Relaxed structures from a DFT study of these cases:
- an O vacancy with 2 N in place of 2 O beside it near the interface of amorphous Al2O3 on amorphous InGaZnO4
- an O vacancy near the interface of amorphous Al2O3 on amorphous InGaZnO4

They can include metastable forms and reference structures, such as a clean host or a free molecule. Learned potentials proposed many of the starting structures, and made any amorphous part.

A periodic cell (Al52Ga20In20N2O155Zn20, charge +4, net moment 2 μB), relaxed in r2SCAN:
269
Lattice="11 0 0 0 11 0 0 0 25.6374" pbc="T T T"
In 2.471 3.735 0.116
Ga 8.36 3.732 0.151
O 7.445 9.411 0.2
O 0.361 9.957 0.184
Zn 3.517 0.521 0.624
O 5.619 7.064 0.617
Zn 6.928 0.249 0.815
In 9.377 9.159 0.848
Ga 5.604 5.133 0.992
O 9.044 5.325 1.024
In 3.559 7.499 1.014
O 5.641 3.118 1.195
O 3.684 5.261 1.203
In 10.942 6.225 1.231
O 1.415 7.742 1.305
Zn 10.977 3.07 1.49
O 0.348 1.097 1.558
O 2.933 2.17 1.568
O 9.075 2.721 1.575
O 3.322 9.898 1.671
Zn 1.418 9.693 1.847
O 8.669 10.695 2.112
O 0.994 4.654 2.498
O 9.574 7.683 2.472
O 5.788 0.521 2.669
O 6.394 5.412 2.655
Zn 8.268 6.038 2.699
Ga 10.205 0.537 2.818
Ga 5.33 2.401 2.831
Zn 3.065 4.743 2.929
O 4.038 7.672 3.05
Ga 2.392 1.903 3.302
Zn 8.461 2.906 3.341
O 0.249 10.003 3.438
In 4.343 9.828 3.509
O 3.81 3.097 3.822
In 7.428 10.793 3.915
O 0.779 2.367 4.041
O 6.678 2.863 4.038
O 9.517 4.478 4.026
Ga 10.22 8.481 4.023
In 5.469 6.535 4.116
O 9.183 1.162 4.197
Ga 0.33 4.167 4.176
Zn 2.408 7.328 4.152
O 2.993 0.425 4.269
O 6.157 9.176 4.404
O 3.447 5.643 4.641
O 7.717 6.543 4.683
O 0.524 7.352 4.669
Zn 1.551 10.244 4.975
O 3.023 8.945 5.118
O 8.963 9.404 5.097
Ga 6.455 2.521 5.838
O 1.012 4.669 5.84
In 8.531 4.869 5.766
O 7.135 0.735 5.873
In 3.236 3.939 5.942
In 7.38 8.175 5.934
In 9.488 0.42 6.201
Zn 3.476 0.861 6.229
O 5.456 6.971 6.235
O 4.743 2.331 6.417
Zn 0.937 6.529 6.406
O 0.431 10.541 6.492
Zn 0.49 2.622 6.649
O 9.679 2.576 6.649
O 2.236 2.258 6.737
N 7.129 3.95 6.923
In 3.984 8.35 6.88
O 4.431 10.455 7.179
Zn 5.78 5.351 7.412
N 9.068 6.429 7.366
O 1.856 7.836 7.522
O 10.245 6.707 7.629
O 4.085 4.481 7.791
O 7.076 8.902 7.809
In 6.526 10.936 7.762
Ga 0.86 9.437 7.906
O 8.61 0.434 8.108
In 8.276 2.601 8.349
Ga 4.531 2.756 8.456
O 6.239 1.932 8.657
O 10.337 9.247 8.895
O 4.298 8.431 8.967
Ga 3.989 10.385 9.096
O 3.604 1.282 9.173
O 2.098 10.031 9.177
Zn 8.186 5.674 9.348
O 6.24 6.076 9.265
O 0 1.541 9.425
O 9.23 4.134 9.364
Zn 2.434 7.755 9.552
In 6.42 8.299 9.739
Zn 1.778 0.909 9.759
O 5.79 10.446 9.807
In 9.629 0.028 9.954
In 0.064 3.536 10.064
O 1.894 4.296 10.228
O 4.659 3.539 10.313
Ga 10.193 8.061 10.335
O 8.463 7.274 10.377
Zn 6.201 1.326 10.542
O 8.199 1.517 10.507
Ga 4.982 5.339 10.476
O 0.779 7.168 10.527
O 3.534 6.554 10.688
Ga 3.049 3.145 11.247
O 9.867 9.537 11.449
O 2.074 1.62 11.565
In 1.79 5.83 11.877
O 3.472 9.381 11.864
Ga 4.396 7.628 12.023
O 6.022 8.594 11.962
In 8.907 2.545 12.116
O 10.718 3.571 12.098
O 5.649 6.021 12.1
O 5.295 1.301 12.217
Zn 7.753 6.336 12.181
Zn 5.051 10.406 12.424
O 8.097 4.49 12.46
O 3.06 4.314 12.636
O 10.163 0.994 12.937
Ga 1.008 1.303 13.049
Ga 9.875 9.065 13.226
O 8.397 7.823 13.311
Ga 2.299 9.131 13.291
O 3.22 7.232 13.383
Zn 4.548 4.998 13.533
O 0.589 8.27 13.46
O 0.56 5.604 13.586
Ga 5.922 2.033 13.751
Al 10.97 3.987 13.823
O 7.802 2.142 13.897
Ga 6.786 8.51 13.851
O 1.63 10.797 13.874
O 5.934 3.82 14.098
O 6.281 10.256 14.082
Al 7.758 4.101 14.164
O 1.027 2.661 14.278
Al 0.625 6.958 14.686
O 9.493 3.87 14.831
O 9.543 9.906 14.784
In 9.364 0.988 14.962
O 3.168 9.202 15.015
O 7.48 5.629 15.073
O 5.761 7.651 15.216
Al 3.673 7.502 15.328
O 5.307 1.454 15.407
O 4.192 5.726 15.383
Al 2.035 10.436 15.635
O 2.013 6.743 15.687
O 10.254 7.206 15.72
Al 6.186 10.947 15.712
O 3.099 3.424 15.833
Al 5.868 5.731 15.927
Al 1.429 2.549 16.07
Al 2.495 5.057 16.125
Al 8.67 6.495 16.109
O 7.817 0.283 16.284
O 2.269 1.018 16.272
Al 9.903 8.941 16.281
O 10.589 1.896 16.45
Al 4.615 2.79 16.439
O 0.718 4.276 16.36
O 8.213 8.234 16.39
O 0.592 9.624 16.352
Al 9.896 3.606 16.691
O 5.782 4.115 16.822
O 5.553 9.755 16.819
Al 6.558 8.251 16.967
O 8.109 2.767 17.212
O 8.928 5.121 17.218
O 3.964 7.685 17.28
O 6.658 6.432 17.415
Al 7.329 4.256 17.66
O 2.788 10.18 17.66
Al 7.904 1.14 17.819
O 4.307 1.936 17.93
O 2.607 5.233 17.881
Al 4.23 9.31 17.877
Al 2.659 1.052 18.13
O 1.559 2.535 18.094
Al 1.071 9.573 18.06
Al 2.786 6.886 18.36
O 10.168 9.057 18.402
Al 1.167 4.304 18.523
O 10.3 3.474 18.553
O 1.401 7.94 18.585
O 6.493 0.523 18.689
Al 10.916 1.776 18.689
O 6.804 8.524 18.743
O 0.888 0.166 18.834
O 9.352 0.78 18.75
O 0.122 5.712 18.913
Al 7.241 6.804 19.164
Al 9.475 5.007 19.291
Al 10.723 7.4 19.265
O 7.501 4.688 19.362
O 8.97 6.811 19.372
Al 5.102 1.478 19.461
Al 9.498 10.246 19.606
O 4.594 9.321 19.651
Al 6.417 9.96 19.819
O 3.386 0.827 19.88
O 3.529 6.739 19.948
O 1.897 4.237 20.283
O 5.971 2.777 20.428
O 6.006 6.381 20.369
O 0.454 1.873 20.482
O 8.036 10.159 20.534
Al 0.987 0.156 20.71
Al 6.159 4.61 20.747
Al 4.888 7.742 20.754
O 2.091 9.726 20.84
O 5.605 0.308 20.929
Al 2.99 5.438 21.003
O 0.135 7.434 20.994
O 10.482 10.262 21.031
Al 3.776 10.408 20.967
O 9.737 4.688 21.064
Al 1.349 3.001 21.428
O 6.238 8.749 21.489
O 4.419 4.538 21.593
Al 6.556 1.636 21.728
Al 1.7 8.133 21.742
Al 0.156 5.74 21.809
O 3.655 8.258 22.001
O 1.926 6.287 22.12
Al 7.655 9.52 22.133
O 8.235 2.141 22.217
Al 8.765 3.89 22.319
O 7.173 4.727 22.288
O 2.752 2.38 22.392
O 0.994 0.398 22.54
O 0.618 4.019 22.625
Al 4.203 3.275 22.807
Al 10.644 10.151 22.821
O 3.895 10.879 22.787
O 9.11 8.979 22.989
O 5.633 2.258 23.119
O 7.105 10.989 23.138
Al 2.488 0.825 23.239
O 10.208 5.969 23.315
O 0.807 8.812 23.257
O 5.071 6.401 23.609
Al 4.131 7.84 23.614
Al 6.603 5.658 23.69
Al 8.407 1.236 23.779
Al 9.362 7.392 23.792
Al 5.373 10.749 23.776
O 9.242 3.698 24.092
O 9.944 0.418 24.152
Al 10.95 4.315 24.199
O 7.647 7.04 24.204
O 5.328 9.041 24.251
O 4.106 3.43 24.575
O 2.804 7.996 24.771
O 2.143 0.716 24.92
Al 5.716 2.555 25.038
Al 1.053 8.418 24.991
O 6.66 4.488 25.096
O 7.507 1.897 25.18
O 0.488 2.752 25.215
Al 6.521 8.092 25.16
O 5.225 0.72 25.289
O 0.996 5.214 25.342
O 10.313 7.703 25.274
Al 0.401 0.838 25.353

A periodic cell (Al52Ga20In20N2O155Zn20, charge +2), relaxed in r2SCAN:
269
Lattice="11 0 0 0 11 0 0 0 25.6374" pbc="T T T"
O 0.303 9.939 0.079
In 2.53 3.724 0.189
Ga 8.378 3.713 0.21
O 7.473 9.449 0.166
Zn 3.537 0.52 0.622
O 5.608 7.096 0.551
Zn 6.932 0.264 0.882
In 9.375 9.118 0.873
Ga 5.657 5.189 1.016
In 3.538 7.515 0.998
O 9.122 5.264 1.108
O 5.693 3.158 1.181
O 3.734 5.265 1.181
O 1.403 7.843 1.158
In 10.989 6.277 1.326
O 2.973 2.148 1.532
O 0.331 0.897 1.568
O 9.039 2.639 1.613
Zn 10.961 2.864 1.581
O 3.301 9.876 1.599
Zn 1.374 9.77 1.791
O 8.603 10.604 2.203
O 9.598 7.678 2.505
O 5.833 0.553 2.655
O 6.392 5.538 2.68
Ga 10.151 0.409 2.834
Ga 5.435 2.432 2.819
Zn 8.322 5.958 2.817
Zn 3.342 5.002 3.031
O 1.34 5.679 2.984
O 3.946 7.597 3.029
Ga 2.481 2.049 3.303
Zn 8.614 2.921 3.45
O 0.865 2.961 3.362
O 0.218 9.922 3.442
In 4.237 9.783 3.458
O 3.926 3.184 3.762
O 6.773 2.891 4.009
O 9.591 4.559 4.05
In 7.359 10.675 4
Ga 10.138 8.456 4.114
O 2.919 0.455 4.163
O 9.339 1.198 4.246
Ga 0.445 4.607 4.172
In 5.657 6.858 4.166
Zn 2.261 7.211 4.219
O 6.026 9.089 4.256
O 7.809 6.599 4.721
O 3.628 5.749 4.82
Zn 1.526 10.216 4.944
O 0.383 7.469 4.984
O 2.976 8.92 5.073
O 8.898 9.449 5.17
O 7.106 0.765 5.841
Ga 6.445 2.579 5.79
In 3.297 4.025 5.933
In 8.728 4.918 5.924
O 0.98 4.78 5.952
O 2.13 2.294 6.1
In 9.518 0.484 6.236
Zn 3.462 0.894 6.161
O 5.62 7.078 6.34
O 4.729 2.358 6.402
In 7.832 7.933 6.38
O 0.483 10.664 6.48
Zn 0.487 2.856 6.587
O 9.689 2.689 6.707
Zn 0.647 6.614 6.736
In 4.008 8.34 6.828
N 7.125 3.967 6.874
O 4.399 10.478 7.118
Zn 5.788 5.374 7.375
N 9.002 6.401 7.441
O 1.901 7.933 7.546
In 6.485 10.981 7.743
O 4.076 4.497 7.822
Ga 0.894 9.512 7.864
O 7.116 9.025 7.953
O 8.573 0.529 8.09
O 10.286 6.66 8.13
In 8.197 2.655 8.336
Ga 4.529 2.791 8.459
O 6.193 1.941 8.686
O 10.305 9.335 8.738
O 4.276 8.473 8.941
O 3.456 1.351 8.969
Ga 3.928 10.433 9.028
Zn 8.152 5.724 9.097
O 2.065 10.089 9.212
O 6.149 6.092 9.258
O 10.945 1.579 9.468
Zn 2.43 7.811 9.541
O 9.014 4.056 9.606
In 6.355 8.298 9.749
Zn 1.715 0.95 9.774
O 5.651 10.507 9.833
In 9.598 0.002 9.927
In 10.969 3.618 9.986
Ga 10.139 7.914 9.968
O 1.843 4.266 10.182
O 4.616 3.527 10.333
O 8.388 7.239 10.335
Ga 4.941 5.338 10.452
O 0.781 7.207 10.494
Zn 6.167 1.313 10.568
O 8.13 1.387 10.574
O 3.498 6.562 10.687
Ga 2.999 3.153 11.24
O 9.873 9.407 11.274
O 2.126 1.579 11.585
In 1.729 5.829 11.796
O 3.44 9.357 11.892
In 8.889 2.571 12.029
Zn 7.765 6.294 12.041
Ga 4.368 7.605 12.031
O 5.987 8.589 11.952
O 10.725 3.564 12.053
O 5.617 6.004 12.091
O 5.251 1.299 12.248
Zn 5.029 10.398 12.375
O 8.086 4.478 12.475
O 3.013 4.342 12.611
O 10.17 1.016 12.88
Ga 1.01 1.288 13.034
Ga 9.855 8.966 13.034
O 8.372 7.757 13.26
Ga 2.277 9.123 13.308
O 3.242 7.22 13.428
O 0.588 8.239 13.442
Zn 4.53 4.981 13.508
O 0.557 5.572 13.547
Ga 5.924 2.019 13.759
Al 10.956 3.96 13.771
Ga 6.775 8.471 13.804
O 7.805 2.135 13.872
O 1.595 10.784 13.904
O 5.917 3.806 14.118
O 6.273 10.218 14.072
Al 7.758 4.081 14.159
O 1.032 2.657 14.263
Al 0.637 6.912 14.642
O 9.52 9.866 14.588
O 9.504 3.866 14.822
In 9.366 0.955 14.882
O 7.474 5.59 15.09
O 3.11 9.168 15.053
O 5.768 7.626 15.214
Al 3.659 7.467 15.315
O 5.336 1.431 15.429
O 4.188 5.691 15.396
O 10.237 7.163 15.638
O 1.996 6.695 15.685
Al 1.986 10.407 15.668
Al 6.203 10.909 15.697
O 3.099 3.383 15.844
Al 5.865 5.697 15.929
Al 9.872 8.911 16.044
Al 1.413 2.519 16.06
Al 2.504 5.021 16.134
Al 8.669 6.454 16.103
O 7.854 0.22 16.258
O 2.248 0.99 16.289
O 10.577 1.865 16.397
O 0.725 4.239 16.404
O 8.231 8.217 16.369
O 0.49 9.63 16.373
Al 4.617 2.756 16.455
Al 9.893 3.567 16.676
O 5.544 9.733 16.812
O 5.777 4.088 16.853
Al 6.563 8.231 16.945
O 8.108 2.724 17.185
O 8.931 5.086 17.215
O 3.965 7.649 17.275
O 6.677 6.417 17.408
O 2.735 10.127 17.65
Al 7.343 4.212 17.662
Al 7.928 1.093 17.793
O 4.291 1.893 17.941
O 2.617 5.197 17.894
Al 4.202 9.286 17.852
Al 2.634 1.01 18.147
O 1.546 2.504 18.122
Al 0.994 9.529 18.093
Al 2.791 6.855 18.363
Al 1.154 4.28 18.508
O 10.282 3.433 18.556
O 1.403 7.893 18.57
O 10.211 9.021 18.578
O 6.505 0.496 18.667
Al 10.918 1.756 18.739
O 6.836 8.511 18.722
O 9.359 0.757 18.76
O 0.888 0.15 18.86
O 0.108 5.68 18.899
Al 7.252 6.795 19.151
Al 9.479 4.966 19.317
Al 10.723 7.367 19.296
O 7.524 4.625 19.367
O 8.967 6.761 19.409
Al 5.102 1.43 19.463
O 4.6 9.284 19.623
Al 9.502 10.24 19.658
Al 6.424 9.932 19.804
O 3.383 0.767 19.886
O 3.529 6.712 19.956
O 1.861 4.237 20.314
O 6.01 6.34 20.33
O 5.976 2.735 20.424
O 0.455 1.857 20.521
O 8.026 10.165 20.548
Al 0.992 0.134 20.739
Al 6.177 4.572 20.74
Al 4.904 7.706 20.74
O 2.067 9.684 20.835
O 5.609 0.27 20.914
Al 2.998 5.412 21.013
O 0.158 7.368 21.017
Al 3.769 10.334 20.978
O 9.781 4.64 21.092
O 10.467 10.289 21.087
Al 1.345 2.99 21.466
O 6.264 8.706 21.455
O 4.428 4.497 21.569
Al 6.568 1.596 21.725
Al 1.7 8.105 21.758
Al 0.19 5.696 21.862
O 3.682 8.29 21.971
Al 7.653 9.503 22.137
O 8.238 2.141 22.215
O 1.967 6.267 22.158
O 7.191 4.721 22.283
O 2.767 2.36 22.39
Al 8.78 3.88 22.35
O 1.025 0.365 22.561
O 0.654 3.992 22.708
Al 4.217 3.256 22.806
O 3.909 10.868 22.786
Al 10.644 10.141 22.858
O 9.107 8.96 22.995
O 5.644 2.239 23.112
O 7.107 10.995 23.113
O 0.793 8.772 23.249
Al 2.51 0.813 23.253
O 10.223 5.936 23.348
O 5.088 6.392 23.503
Al 4.165 7.838 23.586
Al 6.616 5.66 23.686
Al 8.407 1.247 23.78
Al 9.374 7.373 23.802
Al 5.386 10.764 23.78
O 9.939 0.434 24.118
O 9.25 3.667 24.121
O 7.652 7.044 24.196
O 5.365 9.045 24.206
Al 10.959 4.258 24.29
O 4.121 3.424 24.567
O 2.828 7.975 24.712
O 2.144 0.698 24.924
Al 5.733 2.565 25.048
Al 1.061 8.393 24.99
O 6.7 4.516 25.099
Al 6.549 8.125 25.149
O 7.509 1.893 25.181
O 5.236 0.727 25.286
Al 0.393 0.795 25.34
O 0.463 2.695 25.297
O 10.291 7.662 25.289
O 0.987 5.135 25.485

A periodic cell (Al52Ga20In20N2O155Zn20, charge +4), relaxed in r2SCAN:
269
Lattice="11 0 0 0 11 0 0 0 25.6374" pbc="T T T"
In 2.477 3.731 0.119
Ga 8.361 3.737 0.146
O 7.444 9.408 0.199
O 0.359 9.956 0.188
Zn 3.521 0.502 0.617
O 5.621 7.061 0.624
Zn 6.926 0.248 0.801
In 9.372 9.156 0.858
Ga 5.616 5.136 1.002
O 9.044 5.324 1.034
In 3.558 7.494 1.021
O 5.646 3.127 1.189
O 3.692 5.257 1.212
In 10.939 6.223 1.228
O 1.413 7.735 1.318
Zn 10.967 3.075 1.475
O 0.358 1.104 1.559
O 2.963 2.157 1.569
O 9.071 2.716 1.565
O 3.314 9.879 1.662
Zn 1.41 9.685 1.853
O 8.669 10.707 2.103
O 0.993 4.644 2.492
O 9.57 7.682 2.483
O 5.764 0.515 2.635
O 6.417 5.412 2.671
Zn 8.297 6.023 2.745
Ga 10.203 0.551 2.814
Ga 5.292 2.389 2.807
Zn 3.048 4.743 2.93
O 4.042 7.658 3.06
Ga 2.382 1.897 3.293
Zn 8.431 2.925 3.321
O 0.241 10.009 3.438
In 4.333 9.821 3.498
O 3.792 3.099 3.821
In 7.413 10.848 3.894
O 0.772 2.353 4.041
O 6.654 2.817 4.011
O 9.507 4.473 3.998
Ga 10.208 8.489 4.032
In 5.455 6.489 4.129
O 9.178 1.18 4.189
Ga 0.319 4.152 4.165
Zn 2.398 7.329 4.154
O 2.993 0.423 4.26
O 6.157 9.22 4.376
O 3.429 5.636 4.646
O 0.513 7.362 4.686
O 7.751 6.539 4.75
Zn 1.545 10.252 4.972
O 3.013 8.949 5.11
O 8.956 9.422 5.097
Ga 6.455 2.538 5.825
O 0.991 4.663 5.831
In 8.644 4.856 5.82
O 7.137 0.744 5.874
In 3.229 3.93 5.943
In 7.32 8.225 5.882
In 9.479 0.423 6.19
Zn 3.487 0.857 6.217
O 5.435 6.983 6.223
O 4.745 2.33 6.412
Zn 0.927 6.524 6.411
O 0.43 10.557 6.49
Zn 0.492 2.605 6.649
O 9.681 2.585 6.645
O 2.239 2.248 6.737
N 7.139 3.956 6.896
In 3.958 8.347 6.88
O 4.44 10.448 7.17
Zn 5.793 5.347 7.397
O 1.855 7.849 7.52
N 9.266 6.094 7.579
O 4.091 4.482 7.782
O 10.345 6.625 7.795
O 7.109 8.883 7.797
In 6.536 10.928 7.757
Ga 0.864 9.454 7.903
O 8.611 0.441 8.104
In 8.258 2.606 8.341
Ga 4.534 2.756 8.451
O 6.235 1.926 8.659
O 10.332 9.242 8.876
O 4.302 8.435 8.965
Ga 3.999 10.385 9.088
O 3.611 1.276 9.171
O 2.103 10.029 9.178
Zn 8.178 5.71 9.318
O 6.224 6.083 9.259
O 0.011 1.527 9.42
O 9.226 4.126 9.37
Zn 2.432 7.778 9.563
In 6.424 8.296 9.736
Zn 1.789 0.903 9.768
O 5.807 10.439 9.793
In 9.627 0.027 9.947
In 0.062 3.515 10.068
O 1.884 4.298 10.225
O 4.65 3.543 10.308
Ga 10.188 8.059 10.323
O 8.454 7.287 10.402
Zn 6.204 1.319 10.541
O 8.201 1.518 10.505
Ga 4.975 5.345 10.469
O 0.781 7.179 10.534
O 3.528 6.56 10.687
Ga 3.045 3.153 11.245
O 9.879 9.541 11.44
O 2.072 1.628 11.567
In 1.784 5.834 11.873
O 3.468 9.384 11.861
Ga 4.395 7.629 12.022
O 6.018 8.598 11.966
In 8.9 2.546 12.118
O 10.714 3.569 12.099
O 5.645 6.022 12.095
O 5.297 1.298 12.215
Zn 7.756 6.336 12.176
Zn 5.046 10.405 12.434
O 8.095 4.49 12.464
O 3.056 4.321 12.634
O 10.16 0.996 12.938
Ga 1.005 1.306 13.05
Ga 9.873 9.068 13.219
O 8.398 7.825 13.314
Ga 2.296 9.133 13.289
O 3.22 7.237 13.384
Zn 4.548 5.002 13.529
O 0.587 8.273 13.46
O 0.555 5.607 13.584
Ga 5.92 2.033 13.749
Al 10.966 3.99 13.824
Ga 6.785 8.511 13.85
O 7.799 2.142 13.901
O 1.63 10.801 13.872
O 5.93 3.82 14.097
O 6.28 10.257 14.085
Al 7.755 4.102 14.167
O 1.024 2.664 14.279
Al 0.623 6.96 14.684
O 9.49 3.872 14.833
O 9.542 9.908 14.78
In 9.363 0.989 14.963
O 3.167 9.206 15.014
O 7.477 5.63 15.075
O 5.76 7.654 15.217
Al 3.671 7.506 15.326
O 5.305 1.456 15.407
O 4.19 5.729 15.381
Al 2.034 10.439 15.633
O 2.011 6.746 15.684
O 10.253 7.207 15.719
Al 6.186 10.95 15.714
O 3.097 3.427 15.832
Al 5.865 5.736 15.928
Al 1.427 2.553 16.071
Al 2.495 5.06 16.124
Al 8.669 6.497 16.107
O 7.817 0.285 16.285
O 2.267 1.021 16.27
Al 9.902 8.944 16.276
Al 4.614 2.793 16.437
O 0.716 4.279 16.361
O 8.212 8.236 16.39
O 0.59 9.627 16.351
O 10.587 1.898 16.451
Al 9.894 3.609 16.692
O 5.78 4.118 16.822
O 5.552 9.758 16.821
Al 6.557 8.253 16.967
O 8.107 2.771 17.213
O 8.927 5.125 17.218
O 3.962 7.688 17.278
O 6.656 6.435 17.417
Al 7.327 4.262 17.66
O 2.787 10.183 17.66
Al 7.904 1.144 17.819
O 4.306 1.939 17.928
O 2.606 5.236 17.879
Al 4.229 9.313 17.876
Al 2.658 1.055 18.128
O 1.558 2.538 18.093
Al 1.069 9.576 18.058
Al 2.784 6.89 18.359
O 10.168 9.06 18.402
Al 1.167 4.307 18.521
O 10.299 3.477 18.553
O 1.4 7.943 18.584
O 6.492 0.527 18.688
Al 10.915 1.779 18.687
O 6.803 8.527 18.743
O 0.887 0.169 18.833
O 9.351 0.784 18.751
O 0.122 5.715 18.915
Al 7.24 6.808 19.165
Al 9.475 5.011 19.291
Al 10.723 7.404 19.264
O 7.5 4.692 19.362
O 8.969 6.815 19.373
Al 5.101 1.482 19.458
Al 9.497 10.249 19.606
O 4.593 9.325 19.651
Al 6.416 9.963 19.818
O 3.385 0.832 19.878
O 3.529 6.743 19.946
O 1.899 4.238 20.28
O 5.971 2.781 20.425
O 6.007 6.386 20.371
O 0.454 1.875 20.48
O 8.035 10.159 20.533
Al 0.986 0.158 20.709
Al 6.159 4.614 20.746
Al 4.886 7.746 20.756
O 2.091 9.729 20.84
O 5.605 0.313 20.928
Al 2.99 5.441 21
O 0.134 7.439 20.994
O 10.481 10.265 21.03
Al 3.776 10.413 20.964
O 9.736 4.692 21.065
Al 1.35 3.003 21.425
O 6.235 8.754 21.491
O 4.419 4.542 21.591
Al 6.556 1.642 21.725
Al 1.7 8.136 21.742
Al 0.155 5.743 21.808
O 3.653 8.256 22.004
O 1.925 6.289 22.118
Al 7.656 9.52 22.131
O 8.235 2.142 22.215
Al 8.765 3.891 22.318
O 7.173 4.729 22.287
O 2.753 2.381 22.39
O 0.994 0.4 22.539
O 0.619 4.022 22.621
Al 4.203 3.279 22.804
Al 10.645 10.153 22.82
O 3.895 10.88 22.784
O 9.112 8.98 22.988
O 5.634 2.265 23.115
O 7.106 10.988 23.137
Al 2.488 0.826 23.238
O 10.213 5.973 23.317
O 0.807 8.815 23.258
O 5.072 6.402 23.615
Al 4.127 7.838 23.618
Al 6.604 5.66 23.689
Al 8.407 1.234 23.776
Al 9.363 7.395 23.793
Al 5.373 10.745 23.771
O 9.246 3.702 24.09
O 9.945 0.419 24.152
Al 10.956 4.317 24.196
O 7.648 7.041 24.204
O 5.323 9.04 24.257
O 4.107 3.433 24.572
O 2.8 7.99 24.777
O 2.144 0.711 24.919
Al 5.716 2.559 25.032
Al 1.051 8.421 24.992
O 6.665 4.493 25.095
O 7.504 1.898 25.173
O 0.495 2.751 25.21
Al 6.518 8.089 25.162
O 5.223 0.722 25.279
O 1.001 5.211 25.344
O 10.312 7.705 25.277
Al 0.403 0.836 25.353
